Relaxed point defects in TaNbC (Pnma)

Each is one defect in a periodic cell, named by the atoms that it adds and removes. Nearby atoms may have rearranged, and its site needn't be the most stable one. Unless it was free, the lattice is the bulk crystal's, which may come from another functional.

Cu in place of one Ta atom (C24CuNb24Ta23), relaxed in PBEsol:
72
Lattice="0 0 -9.8641 0 9.1921 4.9321 10.8498 0 0" pbc="T T T"
Nb 3.2 0.766 -8.694
Ta 5.923 2.287 -8.624
Nb 8.664 0.766 -8.539
C 4.08 2.296 -7.429
C 6.762 3.822 -7.361
C 6.776 0.766 -7.341
Ta 4.941 0.766 -6.17
Cu 10.41 0.766 -6.174
Nb 2.176 2.282 -6.233
Ta 4.937 3.824 -6.164
Ta 10.353 3.783 -6.155
Nb 2.216 5.366 -6.217
Nb 7.663 2.298 -6.095
Nb 7.641 5.36 -6.104
C 1.377 0.766 -4.966
C 1.328 3.825 -4.967
C 1.333 6.902 -4.963
C 9.491 2.317 -4.889
C 9.517 5.358 -4.911
C 9.51 8.425 -4.902
Nb 3.245 0.766 -3.755
Nb 3.199 3.834 -3.762
Nb 3.209 6.897 -3.76
Nb 8.664 0.766 -3.66
Ta 0.465 2.274 -3.728
Ta 5.918 2.301 -3.699
Ta 0.477 5.36 -3.702
Ta 5.905 5.369 -3.691
Ta 0.478 8.432 -3.706
Ta 5.923 8.437 -3.692
Nb 8.624 3.867 -3.626
Nb 8.623 6.901 -3.637
C 4.095 2.302 -2.5
C 4.084 5.365 -2.493
C 4.08 8.429 -2.497
C 6.777 0.766 -2.441
C 6.758 3.833 -2.429
C 6.762 6.902 -2.429
Nb 2.215 2.291 -1.306
Nb 2.216 5.358 -1.285
Nb 2.176 8.442 -1.301
Ta 4.95 0.766 -1.24
Ta 10.366 0.766 -1.233
Nb 7.651 2.296 -1.176
Ta 4.943 3.83 -1.237
Ta 10.367 3.827 -1.232
Nb 7.641 5.364 -1.172
Ta 4.937 6.9 -1.232
Ta 10.353 6.941 -1.223
Nb 7.663 8.426 -1.163
C 1.339 0.766 -0.04
C 9.51 2.299 0.03
C 1.333 3.822 -0.031
C 9.517 5.366 0.021
C 1.328 6.899 -0.035
C 9.491 8.407 0.043
Ta 0.478 2.292 1.226
Nb 3.209 3.827 1.172
Ta 0.477 5.364 1.23
Ta 5.905 5.355 1.241
Nb 3.199 6.89 1.17
Ta 0.465 8.45 1.204
Ta 5.918 8.424 1.233
Nb 8.623 3.823 1.295
Nb 8.624 6.857 1.306
C 4.084 5.359 2.439
C 4.095 8.422 2.432
C 6.758 6.891 2.503
Nb 2.215 8.433 3.626
Ta 4.943 6.895 3.695
Ta 10.367 6.897 3.7
Nb 7.651 8.428 3.756

Cu in place of one Nb atom (C24CuNb23Ta24), relaxed in PBEsol:
72
Lattice="0 0 -9.8641 0 9.1921 4.9321 10.8498 0 0" pbc="T T T"
Cu 3.205 0.766 -8.71
Nb 8.623 0.766 -8.563
Ta 0.501 2.279 -8.632
Ta 5.852 2.291 -8.622
C 6.731 0.766 -7.371
C 4.053 2.304 -7.421
C 6.75 3.819 -7.376
Ta 4.899 0.766 -6.183
Ta 10.367 0.766 -6.159
Nb 2.223 2.294 -6.246
Ta 10.36 3.827 -6.167
Ta 4.946 3.853 -6.155
Nb 2.22 5.365 -6.228
Ta 10.379 6.899 -6.16
Nb 7.624 2.292 -6.109
Nb 7.654 5.362 -6.113
C 1.331 0.766 -4.96
C 1.338 3.83 -4.967
C 9.507 2.298 -4.902
C 9.516 5.365 -4.901
C 1.347 6.9 -4.949
C 9.528 8.432 -4.893
Nb 3.198 0.766 -3.755
Nb 3.21 3.813 -3.764
Ta 0.487 2.301 -3.705
Ta 5.911 2.298 -3.701
Ta 0.487 5.366 -3.707
Ta 5.903 5.365 -3.704
Nb 3.211 6.911 -3.748
Ta 0.501 8.445 -3.7
Ta 5.852 8.433 -3.69
Nb 8.637 0.766 -3.63
Nb 8.636 3.831 -3.638
Nb 8.628 6.901 -3.641
C 4.099 2.296 -2.501
C 4.084 5.361 -2.504
C 4.053 8.42 -2.489
C 6.763 0.766 -2.427
C 6.766 3.831 -2.44
C 6.75 6.905 -2.444
Nb 2.245 2.295 -1.263
Nb 2.22 5.359 -1.296
Nb 2.223 8.43 -1.314
Ta 4.953 0.766 -1.247
Ta 10.362 0.766 -1.243
Nb 7.648 2.306 -1.165
Ta 4.948 3.824 -1.242
Ta 10.379 3.825 -1.228
Nb 7.654 5.362 -1.181
Ta 4.946 6.871 -1.223
Ta 10.36 6.897 -1.234
Nb 7.624 8.432 -1.176
C 1.405 0.766 -0.01
C 9.528 2.292 0.039
C 1.347 3.824 -0.017
C 9.516 5.359 0.031
C 1.338 6.894 -0.035
C 9.507 8.426 0.03
Nb 3.211 3.813 1.184
Ta 0.487 5.358 1.225
Ta 5.903 5.359 1.228
Nb 3.21 6.911 1.168
Ta 0.487 8.423 1.227
Ta 5.911 8.426 1.231
Nb 8.628 3.823 1.291
Nb 8.636 6.893 1.294
C 4.084 5.363 2.429
C 4.099 8.428 2.432
C 6.766 6.893 2.493
Ta 4.948 6.9 3.69
Nb 2.245 8.429 3.669
Nb 7.648 8.419 3.768

Cu in place of one C atom (C23CuNb24Ta24), relaxed in PBEsol:
72
Lattice="0 0 -9.8641 0 9.1921 4.9321 10.8498 0 0" pbc="T T T"
Nb 3.372 0.768 -8.56
Nb 8.656 0.768 -8.568
Ta 5.931 2.303 -8.619
Ta 0.434 2.401 -8.562
C 6.786 0.768 -7.357
C 4.12 2.33 -7.383
C 6.77 3.838 -7.359
Ta 10.371 0.768 -6.168
Nb 2.229 2.29 -6.222
Ta 4.961 3.842 -6.161
Ta 10.358 3.831 -6.16
Nb 2.215 5.302 -6.241
Ta 4.942 6.882 -6.163
Ta 4.976 0.768 -6.129
Nb 7.652 2.303 -6.101
Nb 7.643 5.365 -6.095
Ta 10.356 6.889 -6.141
C 1.336 0.768 -4.973
C 1.331 3.801 -4.964
C 9.504 2.295 -4.901
C 9.506 5.344 -4.882
C 1.322 6.831 -4.939
C 9.511 8.421 -4.897
Nb 3.201 0.768 -3.763
Nb 3.229 3.84 -3.785
Nb 3.206 6.908 -3.774
Ta 0.469 2.29 -3.724
Ta 5.911 2.305 -3.691
Ta 0.486 5.312 -3.686
Ta 5.912 5.365 -3.692
Ta 5.931 8.425 -3.687
Nb 8.609 0.768 -3.643
Nb 8.63 3.819 -3.622
Nb 8.618 6.881 -3.636
Ta 0.435 8.327 -3.63
C 4.103 2.3 -2.514
C 4.088 5.381 -2.508
C 4.12 8.398 -2.451
C 6.74 0.768 -2.411
C 6.76 3.833 -2.426
C 6.77 6.89 -2.427
Nb 2.218 2.575 -1.447
Ta 10.235 0.768 -1.294
Nb 2.215 5.426 -1.309
Nb 2.229 8.438 -1.29
Ta 4.911 0.768 -1.228
Nb 7.623 2.307 -1.152
Ta 4.942 3.846 -1.231
Ta 10.356 3.839 -1.21
Nb 7.643 5.363 -1.163
Ta 4.961 6.886 -1.229
Ta 10.358 6.897 -1.228
Nb 7.652 8.425 -1.169
Cu 1.577 0.768 -0.166
C 9.511 2.307 0.035
C 1.322 3.897 -0.007
C 1.331 6.927 -0.032
C 9.504 8.433 0.031
C 9.506 5.384 0.05
Nb 3.229 6.888 1.147
Nb 3.207 3.82 1.158
Ta 0.486 5.416 1.246
Ta 5.912 5.363 1.24
Ta 0.468 8.438 1.208
Ta 5.911 8.423 1.241
Nb 8.618 3.847 1.296
Nb 8.63 6.909 1.31
C 4.088 5.347 2.424
C 4.103 8.428 2.418
C 6.76 6.895 2.506
Nb 2.218 8.153 3.485
Nb 7.623 8.421 3.78
